Relaxed structures from a DFT study of interstitial H in amorphous In-Ga oxide (In:Ga = 1:5)

They can include metastable forms and reference structures, such as a clean host or a free molecule. Learned potentials proposed many of the starting structures, and made any amorphous part.

A periodic cell (Ga60HIn12O108, charge +1), relaxed in r2SCAN:
181
Lattice="12.9408 0 0 0 12.9408 0 0 0 12.9408" pbc="T T T"
O 9.565 12.306 0.098
Ga 6.173 5.362 0.195
In 12.207 8.27 0.185
O 5.983 8.582 0.292
Ga 10.017 1.19 0.381
O 8.272 1.771 0.445
O 5.765 1.991 0.425
O 2.896 2.241 0.387
Ga 5.119 10.335 0.436
Ga 7.827 8.325 0.465
O 8.539 9.973 0.665
In 2.75 0.238 0.85
O 7.545 4.287 0.826
O 6.517 11.576 0.925
O 0.182 3.296 1.067
O 1.095 8.442 1.087
Ga 5.635 0.238 1.164
O 11.65 0.554 1.198
O 0.016 6.062 1.16
Ga 9.381 4.224 1.317
O 10.482 2.769 1.355
O 11.812 10.805 1.35
Ga 1.953 3.372 1.504
Ga 1.863 6.734 1.512
O 10.612 8.201 1.455
O 1.384 11.832 1.456
O 2.798 5.023 1.612
H 4.166 7.723 1.625
Ga 7.04 2.583 1.769
O 8.044 7.09 1.789
In 2.257 9.986 1.781
O 5.552 5.982 1.867
Ga 12.084 2.163 2.146
O 10.376 5.488 2.203
In 9.973 10.111 2.161
Ga 12.685 12.323 2.24
O 3.504 7.863 2.326
O 4.381 10.43 2.251
O 4.216 0.188 2.405
O 6.892 0.847 2.565
Ga 4.337 4.836 2.703
O 0.599 1.095 2.801
Ga 9.705 7.206 2.84
Ga 12.156 5.838 2.865
O 5.306 3.243 2.953
O 8.365 3.236 3.01
Ga 6.747 6.859 3.109
O 2.057 3.187 3.352
O 1.293 6.578 3.44
O 9.671 11.835 3.382
Ga 7.963 12.652 3.525
Ga 4.42 9.054 3.597
O 6.144 8.47 3.746
O 9.21 8.899 3.717
O 1.447 9.665 3.735
Ga 4.901 11.939 3.724
O 11.25 2.209 3.943
O 11.368 7.182 3.915
O 6.725 11.381 3.961
O 12.416 11.741 4.024
O 12.701 4.559 4.118
Ga 9.462 2.298 4.245
O 8.528 6.274 4.221
Ga 1.575 1.606 4.311
Ga 1.661 4.828 4.324
O 3.51 5.142 4.332
Ga 4.79 2.215 4.443
O 6.04 5.798 4.523
In 7.425 4.307 4.593
Ga 1.655 8.024 4.577
O 4.148 10.542 4.712
In 7.581 9.658 4.821
Ga 1.071 11.192 4.802
O 8.547 0.847 4.923
O 2.026 12.798 4.919
O 4.851 0.425 4.98
Ga 10.772 11.47 4.963
O 3.456 8.123 5.11
Ga 12.116 3.2 5.265
Ga 11.698 8.149 5.406
O 3.189 2.224 5.496
O 6.17 2.895 5.513
O 9.154 3.614 5.495
In 4.434 6.363 5.666
O 0.689 2.327 5.8
O 11.584 9.944 5.807
Ga 8.827 6.843 5.926
O 9.041 10.854 5.907
O 0.458 7.563 5.967
Ga 3.323 0.368 6.194
O 1.59 4.903 6.264
O 7.522 8.056 6.324
O 1.743 10.411 6.289
Ga 3.758 10.037 6.442
O 10.702 12.804 6.358
Ga 8.752 12.609 6.499
O 10.341 7.724 6.665
O 6.914 12.867 6.671
Ga 6.781 1.775 6.795
O 11.35 3.435 6.898
Ga 2.065 3.085 7.035
O 5.759 9.955 6.96
O 3.936 11.845 7.173
O 9.044 5.609 7.312
Ga 0.665 6.154 7.261
Ga 9.515 3.756 7.352
Ga 5.717 11.767 7.538
In 10.346 9.724 7.606
O 4.426 6.483 7.668
O 8.087 2.662 7.819
O 2.608 1.179 7.88
O 3.714 3.545 7.929
Ga 6.959 8.873 7.881
O 3.117 9.042 7.901
Ga 1.483 9.927 8.011
Ga 10.874 12.846 8.224
O 5.761 1.814 8.323
O 12.02 6.096 8.339
Ga 10.213 6.573 8.436
O 8.374 9.928 8.415
O 8.995 12.797 8.423
Ga 12.066 3.097 8.631
O 0.943 3.448 8.586
O 12.896 9.165 8.621
Ga 4.535 4.928 8.721
O 1.585 6.771 8.74
Ga 3.31 7.456 8.931
O 11.132 11.174 8.895
O 11.848 1.218 8.985
Ga 4.093 1.929 9.072
O 6.359 4.706 9.115
O 10.39 3.734 9.161
O 1.407 11.373 9.216
O 6.264 11.707 9.251
Ga 2.169 0.063 9.412
Ga 6.935 2.91 9.364
O 6.579 7.802 9.35
O 10.441 8.264 9.393
Ga 8.078 11.523 9.427
In 12.826 7.441 9.831
O 3.952 0.161 9.901
O 9.06 5.98 9.921
Ga 7.205 6.123 9.957
O 3.864 5.917 10.095
In 12.662 10.59 10.256
Ga 1.461 3.117 10.422
O 3.323 2.893 10.513
O 3.611 8.488 10.466
O 1.213 1.171 10.572
O 5.741 2.284 10.826
O 8.168 2.879 10.751
O 12.472 3.17 10.842
Ga 12.274 1.138 10.865
Ga 9.963 3.197 10.87
Ga 9.667 9.176 10.861
Ga 5.296 12.233 10.905
O 8.593 10.655 10.963
In 5.571 8.434 11.138
O 0.707 8.801 11.301
Ga 9.914 6.271 11.541
O 5.613 10.491 11.517
O 12.298 12.283 11.469
O 7.094 12.839 11.451
O 10.568 1.589 11.565
O 1.562 4.602 11.623
O 11.766 6.646 11.554
Ga 3.203 5.44 11.747
O 6.573 6.431 11.679
O 11.197 9.805 11.759
Ga 7.189 1.706 11.898
O 8.974 7.811 11.948
Ga 2.454 8.61 11.93
Ga 4.386 2.663 12.118
O 10.164 4.575 12.271
O 4.63 4.491 12.52
In 12.53 4.653 12.49
Ga 7.924 11.489 12.597
O 4.405 12.703 12.622
O 2.771 6.943 12.708
Ga 11.186 11.521 12.707
O 3.264 9.938 12.88

A periodic cell (Ga60HIn12O108, charge +1), relaxed in HSE06:
181
Lattice="12.9408 0 0 0 12.9408 0 0 0 12.9408" pbc="T T T"
O 9.576 12.31 0.077
Ga 6.174 5.358 0.198
In 12.217 8.254 0.173
O 6.003 8.589 0.259
Ga 10.025 1.191 0.372
O 8.282 1.774 0.432
O 5.77 1.981 0.441
O 2.901 2.225 0.416
Ga 5.111 10.325 0.424
Ga 7.838 8.331 0.457
O 8.563 9.972 0.657
O 7.551 4.285 0.825
In 2.783 0.226 0.868
O 6.519 11.549 0.905
O 0.182 3.297 1.08
O 1.085 8.435 1.101
Ga 5.658 0.217 1.161
O 11.645 0.561 1.21
O 0.013 6.051 1.158
Ga 9.387 4.232 1.294
O 11.812 10.824 1.346
O 10.471 2.772 1.354
Ga 1.95 3.361 1.521
Ga 1.859 6.728 1.513
O 10.635 8.2 1.45
O 1.404 11.847 1.481
O 2.793 5.012 1.627
H 4.159 7.707 1.627
Ga 7.064 2.565 1.76
O 8.041 7.105 1.789
In 2.249 9.983 1.77
O 5.563 5.966 1.878
In 9.992 10.101 2.147
Ga 12.071 2.168 2.152
O 10.369 5.49 2.199
O 4.368 10.406 2.238
Ga 12.688 12.331 2.244
O 3.503 7.849 2.327
O 4.248 0.156 2.403
O 6.931 0.823 2.537
Ga 4.333 4.832 2.711
O 0.571 1.102 2.828
Ga 9.705 7.207 2.83
Ga 12.149 5.838 2.86
O 5.291 3.241 2.982
O 8.345 3.233 3.023
Ga 6.753 6.859 3.115
O 2.048 3.183 3.368
O 1.294 6.576 3.439
O 9.675 11.806 3.381
Ga 7.979 12.64 3.525
Ga 4.42 9.054 3.589
O 6.144 8.469 3.744
O 9.215 8.901 3.694
O 1.472 9.671 3.735
Ga 4.912 11.943 3.744
O 11.231 2.243 3.946
O 11.363 7.179 3.911
O 6.732 11.382 3.968
O 12.426 11.725 4.023
O 12.699 4.569 4.118
O 8.518 6.277 4.219
Ga 1.555 1.61 4.327
Ga 9.447 2.31 4.256
Ga 1.659 4.831 4.326
O 3.507 5.146 4.34
Ga 4.777 2.233 4.475
O 6.046 5.805 4.54
In 7.402 4.299 4.588
Ga 1.659 8.024 4.564
O 4.162 10.538 4.713
In 7.598 9.653 4.791
Ga 1.086 11.194 4.799
O 8.566 0.833 4.91
O 2.017 12.81 4.931
O 4.832 0.438 4.981
Ga 10.776 11.467 4.957
O 3.456 8.118 5.097
Ga 12.111 3.216 5.263
Ga 11.688 8.145 5.401
O 3.178 2.23 5.519
O 6.166 2.897 5.534
O 9.116 3.614 5.506
In 4.433 6.374 5.655
O 0.677 2.339 5.807
O 11.556 9.934 5.802
Ga 8.816 6.845 5.923
O 0.454 7.571 5.949
O 9.024 10.855 5.898
Ga 3.313 0.376 6.202
O 1.57 4.906 6.266
O 7.527 8.076 6.313
O 1.748 10.425 6.296
Ga 3.764 10.053 6.449
O 10.698 12.789 6.35
Ga 8.746 12.606 6.489
O 10.33 7.729 6.657
O 6.913 12.893 6.685
Ga 6.775 1.796 6.829
O 11.333 3.436 6.891
Ga 2.058 3.094 7.042
O 5.745 9.964 6.99
Ga 0.662 6.175 7.25
O 3.947 11.857 7.168
O 9.051 5.621 7.311
Ga 9.505 3.769 7.357
Ga 5.723 11.777 7.544
In 10.32 9.73 7.589
O 4.417 6.474 7.654
O 8.081 2.68 7.84
O 2.612 1.173 7.893
Ga 6.956 8.877 7.873
O 3.119 9.044 7.896
O 3.695 3.547 7.952
Ga 1.494 9.935 8.015
Ga 10.876 12.833 8.209
O 5.754 1.846 8.348
O 12.022 6.127 8.33
Ga 10.217 6.593 8.428
O 8.366 9.931 8.405
O 9.003 12.78 8.41
Ga 12.057 3.079 8.613
O 0.929 3.43 8.589
O 12.921 9.166 8.641
Ga 4.537 4.931 8.715
O 1.583 6.78 8.727
Ga 3.308 7.451 8.92
O 11.146 11.161 8.865
O 11.832 1.211 8.979
Ga 4.082 1.932 9.083
O 6.356 4.721 9.124
O 10.4 3.734 9.16
O 1.412 11.372 9.226
O 6.585 7.808 9.349
O 6.277 11.736 9.252
Ga 2.174 0.059 9.421
Ga 6.931 2.932 9.385
O 10.43 8.279 9.38
Ga 8.082 11.517 9.419
In 12.839 7.443 9.828
O 3.954 0.162 9.911
O 9.064 5.993 9.916
Ga 7.21 6.134 9.963
O 3.843 5.903 10.083
In 12.66 10.588 10.245
Ga 1.455 3.106 10.421
O 3.316 2.872 10.535
O 3.619 8.459 10.466
O 1.204 1.166 10.561
O 8.179 2.869 10.75
Ga 12.271 1.135 10.854
O 5.748 2.309 10.852
Ga 9.971 3.196 10.866
O 12.475 3.162 10.857
Ga 9.676 9.178 10.862
Ga 5.297 12.231 10.91
O 8.593 10.651 10.955
In 5.575 8.439 11.124
O 0.71 8.789 11.304
Ga 9.93 6.274 11.526
O 11.778 6.648 11.543
O 5.577 10.484 11.498
O 12.292 12.277 11.452
O 7.086 12.838 11.468
O 10.577 1.594 11.563
O 1.561 4.592 11.618
Ga 3.197 5.434 11.741
O 6.569 6.424 11.678
O 11.208 9.804 11.751
Ga 7.192 1.704 11.897
O 8.988 7.809 11.944
Ga 2.457 8.596 11.922
Ga 4.387 2.666 12.138
O 10.175 4.582 12.261
O 4.624 4.495 12.526
In 12.546 4.641 12.491
Ga 7.938 11.489 12.594
O 4.411 12.694 12.632
O 2.751 6.93 12.705
Ga 11.192 11.518 12.697
O 3.253 9.922 12.878

A periodic cell (Ga60HIn12O108, charge +1), relaxed in r2SCAN:
181
Lattice="12.9408 0 0 0 12.9408 0 0 0 12.9408" pbc="T T T"
O 9.53 12.314 0.042
O 3.951 12.678 0.008
Ga 6.153 5.39 0.211
In 12.155 8.198 0.199
O 5.994 8.651 0.207
Ga 9.998 1.178 0.387
O 8.22 1.714 0.423
O 5.697 1.94 0.409
Ga 7.814 8.332 0.414
Ga 5.048 10.357 0.37
O 2.862 2.342 0.494
O 8.453 10.015 0.628
O 7.516 4.256 0.8
O 6.397 11.686 0.753
O 1.066 8.495 0.972
O 0.159 3.38 1.14
O 12.93 6.119 1.114
Ga 5.496 0.265 1.232
In 2.452 0.486 1.349
O 11.645 0.558 1.26
Ga 9.37 4.221 1.293
O 11.695 10.762 1.334
O 10.449 2.74 1.367
O 10.503 8.194 1.394
Ga 1.907 6.83 1.524
O 1.288 11.783 1.525
Ga 1.936 3.518 1.569
Ga 7.028 2.561 1.746
O 2.821 5.121 1.661
O 8.01 7.088 1.741
In 2.24 9.986 1.813
O 5.543 5.996 1.878
Ga 12.104 2.163 2.144
O 10.382 5.474 2.171
In 9.859 10.08 2.154
O 4.423 10.51 2.196
Ga 12.571 12.21 2.226
O 4.177 0.296 2.572
O 6.836 0.844 2.575
O 0.775 1.144 2.733
O 3.087 8.081 2.687
Ga 4.343 4.894 2.787
Ga 9.68 7.18 2.804
Ga 12.183 5.85 2.858
O 8.355 3.224 2.984
O 5.263 3.254 2.986
Ga 6.745 6.857 3.089
O 9.654 11.837 3.312
O 2.075 3.276 3.423
O 1.155 6.531 3.392
Ga 4.439 9.099 3.473
Ga 7.955 12.649 3.505
O 9.117 8.868 3.701
O 6.094 8.423 3.797
O 1.262 9.737 3.763
Ga 4.907 11.965 3.777
O 11.316 2.183 3.923
O 11.342 7.21 3.852
O 6.713 11.38 3.939
O 12.363 11.871 4.044
Ga 9.511 2.303 4.173
O 12.663 4.581 4.176
O 8.546 6.232 4.182
Ga 1.818 8.043 4.329
Ga 1.617 1.654 4.365
Ga 1.641 4.896 4.37
O 3.474 5.341 4.366
Ga 4.797 2.194 4.469
O 6.04 5.754 4.482
In 7.447 4.287 4.594
O 4.103 10.55 4.647
O 8.616 0.85 4.85
Ga 0.993 11.233 4.833
In 7.529 9.643 4.89
Ga 10.732 11.454 4.932
O 2.016 12.822 4.962
O 4.873 0.418 5.083
Ga 12.131 3.193 5.276
O 3.447 8.229 5.302
Ga 11.814 8.151 5.319
O 6.17 2.9 5.537
O 9.193 3.582 5.461
O 3.199 2.217 5.554
In 4.547 6.516 5.659
O 11.631 9.95 5.742
O 0.701 2.325 5.841
O 9.041 10.902 5.833
Ga 8.96 6.821 5.863
O 0.559 7.573 5.857
Ga 3.329 0.319 6.258
O 1.583 4.894 6.297
O 7.595 7.926 6.318
Ga 3.618 9.968 6.332
O 1.713 10.524 6.346
O 10.763 12.805 6.339
Ga 8.82 12.655 6.438
O 10.47 7.687 6.616
O 6.988 12.914 6.614
O 6.035 9.907 6.726
Ga 6.763 1.789 6.83
O 11.35 3.344 6.908
Ga 2.087 3.137 7.047
O 4.021 11.742 7.144
Ga 0.696 6.242 7.196
Ga 9.539 3.723 7.329
O 9.13 5.574 7.257
Ga 5.827 11.671 7.275
In 10.648 9.625 7.645
O 4.44 6.505 7.673
O 8.077 2.694 7.816
Ga 7.118 8.84 7.84
O 3.155 9.111 7.946
O 2.729 1.081 7.988
O 3.737 3.52 7.983
Ga 1.5 9.941 8.042
Ga 10.927 12.842 8.194
O 12.072 6.06 8.308
O 5.797 1.743 8.399
Ga 10.262 6.502 8.412
O 8.614 9.8 8.376
O 9.046 12.82 8.372
O 12.849 9.194 8.543
Ga 12.09 3.069 8.632
O 0.972 3.38 8.611
Ga 4.548 4.953 8.706
O 1.586 6.84 8.701
Ga 3.313 7.481 8.918
O 11.141 11.193 8.95
O 11.873 1.198 9.009
O 6.431 11.496 9
Ga 4.131 1.942 9.142
O 6.373 4.733 9.09
O 10.423 3.728 9.168
O 6.628 7.843 9.336
O 1.452 11.342 9.295
Ga 8.271 11.424 9.276
Ga 6.95 2.948 9.375
O 10.536 8.17 9.412
Ga 2.223 0.025 9.503
In 12.807 7.439 9.8
O 9.06 5.958 9.888
Ga 7.212 6.147 9.948
O 4.011 0.127 10.147
O 3.844 5.911 10.082
In 12.688 10.586 10.299
Ga 1.452 3.089 10.458
O 3.586 8.47 10.478
Ga 5.535 12.084 10.505
O 1.222 1.128 10.614
O 3.296 2.83 10.576
O 8.189 2.836 10.738
O 5.726 2.403 10.85
Ga 9.657 9.14 10.798
Ga 12.279 1.106 10.89
O 12.486 3.14 10.882
Ga 9.979 3.177 10.869
O 8.578 10.634 10.908
In 5.544 8.425 11.105
O 0.699 8.806 11.213
O 7.076 12.851 11.302
O 5.522 10.52 11.421
Ga 9.905 6.252 11.513
O 11.755 6.618 11.532
O 12.277 12.259 11.515
O 10.578 1.578 11.585
O 1.562 4.605 11.623
Ga 3.186 5.475 11.745
O 6.56 6.431 11.666
O 11.169 9.762 11.73
Ga 7.147 1.698 11.866
O 8.953 7.799 11.899
Ga 2.409 8.617 11.945
H 3.795 12.879 12.007
Ga 4.342 2.725 12.182
O 10.143 4.561 12.264
O 4.604 4.535 12.537
In 12.534 4.677 12.489
Ga 7.882 11.52 12.528
O 2.752 6.959 12.709
Ga 11.106 11.447 12.667
O 3.238 9.919 12.888

A periodic cell (Ga60HIn12O108, charge +1), relaxed in HSE06:
181
Lattice="12.9408 0 0 0 12.9408 0 0 0 12.9408" pbc="T T T"
O 9.545 12.311 0.02
O 3.95 12.685 0.005
Ga 6.16 5.379 0.214
In 12.153 8.171 0.208
O 6.011 8.655 0.171
Ga 10.013 1.172 0.378
O 8.234 1.699 0.404
O 5.707 1.932 0.428
Ga 7.822 8.332 0.411
Ga 5.04 10.346 0.35
O 2.869 2.334 0.524
O 8.469 10.011 0.62
O 6.395 11.67 0.724
O 7.531 4.247 0.794
O 1.048 8.489 0.982
O 12.919 6.111 1.112
Ga 5.509 0.246 1.231
O 0.158 3.383 1.15
O 11.644 0.562 1.278
Ga 9.384 4.229 1.27
O 11.688 10.775 1.343
In 2.47 0.478 1.362
O 10.438 2.737 1.366
O 10.512 8.196 1.401
Ga 1.897 6.83 1.52
Ga 1.933 3.51 1.588
O 1.297 11.79 1.552
Ga 7.073 2.529 1.725
O 2.809 5.119 1.669
O 8 7.1 1.746
In 2.235 9.981 1.789
O 5.557 5.971 1.89
Ga 12.098 2.168 2.149
In 9.861 10.075 2.149
O 10.372 5.48 2.168
O 4.41 10.482 2.163
Ga 12.571 12.211 2.235
O 4.192 0.257 2.561
O 6.866 0.821 2.55
O 0.778 1.155 2.74
O 3.079 8.082 2.683
Ga 4.328 4.896 2.793
Ga 9.668 7.183 2.804
Ga 12.17 5.857 2.857
O 8.335 3.218 2.996
O 5.225 3.263 3.035
Ga 6.743 6.858 3.099
O 9.654 11.822 3.304
O 2.06 3.288 3.442
O 1.146 6.54 3.387
Ga 4.439 9.109 3.449
Ga 7.964 12.636 3.512
O 9.101 8.873 3.684
O 6.084 8.424 3.794
O 1.287 9.755 3.757
Ga 4.911 11.987 3.807
O 11.299 2.215 3.921
O 11.328 7.211 3.853
O 6.703 11.388 3.946
O 12.359 11.859 4.05
Ga 9.496 2.313 4.184
O 12.654 4.601 4.179
O 8.539 6.228 4.184
Ga 1.817 8.054 4.31
Ga 1.6 1.666 4.377
Ga 1.631 4.914 4.369
O 3.464 5.363 4.369
Ga 4.774 2.24 4.525
O 6.045 5.771 4.509
In 7.42 4.281 4.586
O 4.107 10.551 4.632
O 8.627 0.842 4.843
Ga 1.002 11.245 4.822
In 7.523 9.643 4.88
Ga 10.716 11.449 4.934
O 2.007 12.84 4.977
O 4.847 0.451 5.089
Ga 12.121 3.213 5.272
Ga 11.797 8.146 5.321
O 3.436 8.236 5.299
O 9.154 3.581 5.47
O 3.175 2.233 5.585
O 6.162 2.919 5.576
In 4.536 6.533 5.651
O 11.589 9.937 5.749
O 0.685 2.346 5.842
O 0.546 7.582 5.843
O 9.006 10.926 5.795
Ga 8.955 6.812 5.863
Ga 3.319 0.325 6.272
O 1.566 4.911 6.297
O 7.607 7.931 6.308
Ga 3.594 9.976 6.312
O 1.701 10.536 6.346
O 10.753 12.788 6.341
Ga 8.808 12.655 6.435
O 6.978 0 6.629
O 10.466 7.677 6.624
O 6.072 9.914 6.723
Ga 6.76 1.809 6.864
O 11.333 3.345 6.901
Ga 2.074 3.168 7.042
O 4.035 11.733 7.116
Ga 0.691 6.269 7.19
Ga 9.528 3.727 7.333
O 9.138 5.576 7.261
Ga 5.837 11.666 7.269
O 4.433 6.497 7.661
In 10.68 9.609 7.67
O 8.075 2.704 7.841
Ga 7.145 8.842 7.828
O 3.149 9.113 7.933
O 2.745 1.053 8.006
O 3.713 3.524 8.001
Ga 1.501 9.944 8.041
Ga 10.925 12.828 8.188
O 12.078 6.084 8.308
O 5.79 1.778 8.426
Ga 10.27 6.508 8.406
O 8.639 9.802 8.354
O 9.05 12.8 8.365
O 12.851 9.198 8.544
Ga 12.084 3.047 8.614
O 0.962 3.36 8.609
Ga 4.548 4.954 8.701
O 1.581 6.862 8.689
Ga 3.313 7.477 8.902
O 11.86 1.19 9.007
O 11.162 11.189 8.95
O 6.442 11.502 8.994
Ga 4.115 1.942 9.143
O 6.369 4.744 9.102
O 10.437 3.724 9.169
O 6.653 7.85 9.331
O 1.461 11.331 9.303
Ga 8.278 11.406 9.268
Ga 6.946 2.966 9.399
O 10.542 8.17 9.423
Ga 2.238 0.008 9.518
In 12.813 7.447 9.8
O 9.069 5.966 9.886
Ga 7.222 6.153 9.952
O 3.818 5.894 10.068
O 4.021 0.119 10.156
In 12.701 10.587 10.304
Ga 1.453 3.074 10.456
O 3.614 8.444 10.466
Ga 5.544 12.078 10.501
O 1.221 1.116 10.601
O 3.297 2.803 10.595
O 8.203 2.825 10.737
Ga 9.676 9.136 10.819
Ga 12.284 1.099 10.881
O 5.741 2.421 10.882
O 12.499 3.127 10.897
Ga 9.99 3.171 10.865
O 8.582 10.618 10.899
In 5.566 8.434 11.083
O 0.717 8.808 11.19
O 7.08 12.842 11.302
O 5.497 10.512 11.4
Ga 9.925 6.25 11.501
O 11.772 6.62 11.531
O 12.284 12.253 11.514
O 10.593 1.579 11.585
O 1.567 4.589 11.618
Ga 3.184 5.47 11.739
O 6.563 6.422 11.665
O 11.19 9.757 11.737
Ga 7.156 1.687 11.859
O 8.972 7.79 11.906
Ga 2.423 8.606 11.915
H 3.801 12.877 12.006
Ga 4.349 2.724 12.202
O 10.16 4.564 12.254
O 4.601 4.538 12.541
In 12.557 4.666 12.487
Ga 7.897 11.517 12.524
O 2.722 6.951 12.695
Ga 11.12 11.441 12.668
O 3.225 9.909 12.868

A periodic cell (Ga60HIn12O108, charge -1), relaxed in r2SCAN:
181
Lattice="12.9408 0 0 0 12.9408 0 0 0 12.9408" pbc="T T T"
Ga 6.107 5.292 0.044
O 3.267 9.953 0.005
O 9.569 12.34 0.09
In 12.188 8.182 0.215
O 6.124 8.615 0.257
Ga 10.008 1.223 0.404
O 5.786 2.02 0.413
O 2.845 2.221 0.416
Ga 7.966 8.362 0.439
O 8.263 1.803 0.471
Ga 5.145 10.268 0.459
O 8.573 10.035 0.703
In 2.723 0.203 0.813
O 7.487 4.329 0.857
O 6.48 11.61 0.868
O 1.111 8.461 0.991
Ga 5.623 0.273 1.133
O 0.194 3.338 1.145
O 12.926 6.108 1.143
O 11.644 0.594 1.218
O 10.471 2.813 1.366
Ga 9.315 4.233 1.439
O 11.804 10.839 1.389
O 5.311 6.124 1.488
Ga 1.929 6.76 1.545
O 10.563 8.197 1.46
O 1.388 11.814 1.511
Ga 1.983 3.381 1.567
O 2.812 5.029 1.669
Ga 6.965 2.638 1.822
O 8.077 7.094 1.752
In 2.256 9.942 1.878
Ga 12.061 2.201 2.188
O 10.38 5.498 2.244
In 10.002 10.112 2.208
O 4.202 0.138 2.34
O 4.453 10.407 2.251
Ga 12.683 12.356 2.268
O 6.877 0.859 2.565
Ga 6.5 6.97 2.647
O 3.116 8.008 2.709
O 0.572 1.119 2.831
Ga 4.414 4.936 2.751
O 5.191 3.196 2.859
Ga 12.201 5.853 2.905
Ga 9.686 7.184 2.919
O 8.31 3.319 3.042
O 2.076 3.175 3.412
O 1.191 6.473 3.428
O 9.657 11.855 3.392
Ga 7.947 12.67 3.539
Ga 4.417 9.025 3.605
O 6.143 8.44 3.69
O 9.21 8.907 3.727
Ga 4.895 11.896 3.675
O 1.305 9.652 3.797
O 5.931 5.7 3.859
O 11.398 7.222 3.923
O 6.731 11.367 3.949
O 11.183 2.21 3.965
O 12.684 4.507 4.134
O 12.388 11.795 4.053
Ga 1.565 1.588 4.338
Ga 9.389 2.359 4.264
O 8.632 6.26 4.326
Ga 4.772 2.199 4.394
Ga 1.681 4.811 4.37
O 3.511 5.244 4.401
Ga 1.896 7.955 4.395
In 7.394 4.508 4.72
O 4.107 10.533 4.683
In 7.575 9.639 4.808
O 4.829 0.399 4.909
O 8.54 0.859 4.934
Ga 1.015 11.162 4.854
O 2 12.772 4.917
Ga 10.758 11.488 4.976
Ga 12.102 3.171 5.281
O 3.606 8.12 5.3
O 6.21 2.849 5.392
Ga 11.854 8.172 5.399
O 3.198 2.19 5.515
O 9.107 3.635 5.537
In 4.776 6.331 5.66
O 0.661 2.27 5.828
O 11.632 9.971 5.807
O 0.604 7.556 5.906
O 9.048 10.862 5.905
Ga 8.937 6.884 5.969
Ga 3.326 0.324 6.163
O 1.519 4.822 6.296
H 6.367 5.491 6.28
O 7.606 8.092 6.33
O 1.763 10.443 6.336
Ga 3.755 9.944 6.414
O 10.696 12.807 6.392
Ga 8.745 12.612 6.51
Ga 6.782 1.805 6.749
O 10.466 7.74 6.68
O 6.91 12.881 6.669
O 11.328 3.385 6.916
O 5.812 9.955 6.913
Ga 2.042 3.05 7.056
O 3.954 11.815 7.132
Ga 0.728 6.197 7.231
O 9.117 5.631 7.344
Ga 9.508 3.762 7.374
Ga 5.717 11.758 7.518
In 10.425 9.714 7.613
O 4.343 6.51 7.684
O 8.077 2.66 7.83
O 2.583 1.156 7.865
Ga 7.009 8.904 7.872
O 3.681 3.538 7.953
O 3.162 9.12 8.005
Ga 1.507 9.943 8.043
O 5.744 1.832 8.266
O 12.075 6.084 8.344
Ga 10.858 12.84 8.254
O 8.44 9.926 8.437
O 8.983 12.806 8.441
Ga 10.283 6.568 8.455
Ga 12.056 3.076 8.637
O 0.927 3.391 8.624
O 12.888 9.185 8.599
Ga 4.511 4.957 8.687
O 1.6 6.806 8.739
O 11.116 11.175 8.949
O 11.835 1.204 9.016
Ga 4.082 1.915 9.032
Ga 3.323 7.479 8.96
O 6.338 4.697 9.103
O 10.397 3.732 9.184
O 1.389 11.385 9.245
O 6.274 11.665 9.235
O 6.602 7.825 9.323
Ga 2.163 0.068 9.415
Ga 6.907 2.9 9.36
O 10.489 8.261 9.401
Ga 8.087 11.519 9.441
O 3.969 0.116 9.812
In 12.856 7.452 9.827
O 9.073 5.992 9.911
Ga 7.215 6.123 9.887
O 3.835 5.887 10.106
In 12.674 10.583 10.29
O 3.292 2.787 10.512
Ga 1.446 3.079 10.454
O 3.619 8.454 10.543
O 1.196 1.13 10.606
O 5.743 2.219 10.792
O 8.146 2.922 10.761
Ga 9.699 9.194 10.831
Ga 12.252 1.131 10.898
O 12.465 3.133 10.903
Ga 9.95 3.211 10.895
Ga 5.299 12.248 10.881
O 8.579 10.637 10.981
In 5.596 8.429 11.136
O 0.73 8.819 11.263
O 7.123 12.845 11.423
Ga 9.925 6.259 11.528
O 11.774 6.646 11.536
O 5.542 10.508 11.52
O 12.287 12.279 11.504
O 10.53 1.586 11.57
O 1.547 4.575 11.629
O 6.574 6.413 11.597
Ga 3.187 5.411 11.756
O 11.202 9.801 11.786
Ga 7.198 1.72 11.908
O 9.014 7.823 11.914
Ga 2.44 8.607 12.012
Ga 4.345 2.524 12.1
O 10.172 4.582 12.269
O 4.596 4.377 12.418
O 4.388 0.008 12.502
In 12.527 4.642 12.532
Ga 7.936 11.519 12.602
O 2.749 6.91 12.722
Ga 11.173 11.511 12.735
